Relaxed surfaces of CaB2C14 (Cmm2)

Miller indices refer to the conventional cell with roughly a = 10.1 Å, b = 8.7 Å, c = 4.4 Å. A slab's termination, or an adsorbate's site, needn't be the most stable one. Unless it was free, the lattice is the bulk crystal's, which may come from another functional.

A (010) slab (12 B, 84 C and 6 Ca atoms), relaxed in r2SCAN:
102
Lattice="8.7339 0 0 0 10.0714 0 0 0 28.0838" pbc="T T F"
Ca 4.348 0 7.833
C 0.679 3.732 9.623
C 5.05 3.731 9.648
C 3.615 3.752 9.641
C 7.981 3.751 9.606
B 1.434 5.036 9.588
C 2.939 5.036 9.625
B 5.803 5.036 9.59
C 7.303 5.036 9.604
C 0.679 6.339 9.623
C 3.615 6.319 9.641
C 5.05 6.34 9.648
C 7.981 6.32 9.606
B 1.426 0 9.715
C 7.309 0 9.731
C 0.678 1.302 9.679
C 7.985 1.274 9.69
C 1.401 2.51 9.675
C 2.859 2.516 9.713
C 5.783 2.517 9.718
C 7.232 2.512 9.675
C 1.401 7.561 9.675
C 2.859 7.556 9.713
C 5.783 7.554 9.718
C 7.232 7.56 9.675
C 0.678 8.77 9.679
C 7.985 8.797 9.69
C 2.932 0 9.815
C 3.612 1.288 9.842
C 5.052 1.305 9.843
C 3.612 8.784 9.842
C 5.052 8.766 9.843
B 5.821 0 9.903
Ca 8.608 5.036 11.849
Ca 4.249 5.036 11.874
B 1.442 0 13.948
C 2.944 0 13.981
B 5.809 0 13.957
C 7.311 0 13.973
C 0.687 1.303 13.992
C 3.621 1.282 13.987
C 5.054 1.303 14.005
C 7.988 1.283 13.976
C 1.416 2.518 14.039
C 2.867 2.518 14.044
C 5.783 2.518 14.045
C 7.234 2.518 14.039
C 1.416 7.554 14.039
C 2.867 7.554 14.044
C 5.783 7.554 14.045
C 7.234 7.554 14.039
C 0.687 8.768 13.992
C 3.621 8.789 13.987
C 5.054 8.768 14.005
C 7.988 8.789 13.976
C 0.687 3.733 14.079
C 5.054 3.733 14.091
C 3.621 3.753 14.108
C 7.988 3.753 14.097
B 1.442 5.036 14.126
C 2.944 5.036 14.111
B 5.809 5.036 14.136
C 7.311 5.036 14.103
C 0.687 6.339 14.079
C 3.621 6.318 14.108
C 5.054 6.339 14.091
C 7.988 6.318 14.097
Ca 4.242 0 16.234
Ca 8.616 0 16.209
C 0.685 3.731 18.24
C 7.979 3.748 18.242
B 1.455 5.036 18.181
C 0.685 6.341 18.24
C 7.979 6.323 18.242
C 7.299 5.036 18.269
C 0.683 1.304 18.436
C 7.982 1.283 18.443
C 1.416 2.519 18.365
C 2.865 2.524 18.409
C 5.768 2.525 18.409
C 7.226 2.52 18.371
C 5.045 3.734 18.405
C 3.618 3.761 18.394
C 2.942 5.036 18.353
B 5.793 5.036 18.368
C 3.618 6.31 18.394
C 5.045 6.337 18.405
C 2.865 7.548 18.409
C 5.768 7.546 18.409
C 1.416 7.553 18.365
C 7.226 7.551 18.371
C 0.683 8.767 18.436
C 7.982 8.788 18.443
B 1.436 0 18.494
C 2.936 0 18.48
B 5.801 0 18.495
C 7.306 0 18.459
C 3.614 1.285 18.477
C 5.046 1.303 18.461
C 3.614 8.787 18.477
C 5.046 8.768 18.461
Ca 8.715 5.036 20.251

A (010) slab (6 B, 42 C and 3 Ca atoms), relaxed in r2SCAN with the first 17 atoms held:
51
Lattice="4.367 0 0 0 10.0714 0 0 0 26.002" pbc="T T F"
B 1.44 0 11.865
C 2.942 0 11.888
C 0.686 1.303 11.911
C 3.62 1.282 11.896
C 0.686 8.769 11.911
C 3.62 8.789 11.896
C 1.415 2.518 11.96
C 2.864 2.518 11.96
C 0.686 3.733 12.009
C 3.62 3.754 12.024
C 2.942 5.036 12.032
C 0.686 6.338 12.009
C 3.62 6.318 12.024
C 1.415 7.554 11.96
C 2.864 7.554 11.96
B 1.44 5.036 12.056
Ca 4.242 0 14.137
C 3.594 3.746 7.543
B 1.417 5.036 7.503
C 2.919 5.036 7.529
C 3.594 6.325 7.543
C 0.661 1.304 7.648
C 3.604 1.275 7.644
C 1.389 2.513 7.61
C 2.846 2.512 7.606
C 0.665 3.728 7.553
C 0.665 6.344 7.553
C 1.389 7.558 7.61
C 2.846 7.56 7.606
C 0.661 8.768 7.648
C 3.604 8.797 7.644
B 1.423 0 7.666
C 2.925 0 7.661
Ca 4.235 5.036 9.756
C 1.421 2.518 16.347
C 2.87 2.519 16.348
C 0.691 3.734 16.3
C 3.627 3.755 16.275
B 1.448 5.036 16.265
C 2.951 5.036 16.271
C 0.691 6.337 16.3
C 3.627 6.316 16.275
C 1.421 7.553 16.347
C 2.87 7.553 16.348
B 1.446 0 16.425
C 2.948 0 16.408
C 0.692 1.303 16.386
C 3.625 1.282 16.403
C 0.692 8.768 16.386
C 3.625 8.789 16.403
Ca 4.217 5.036 18.503
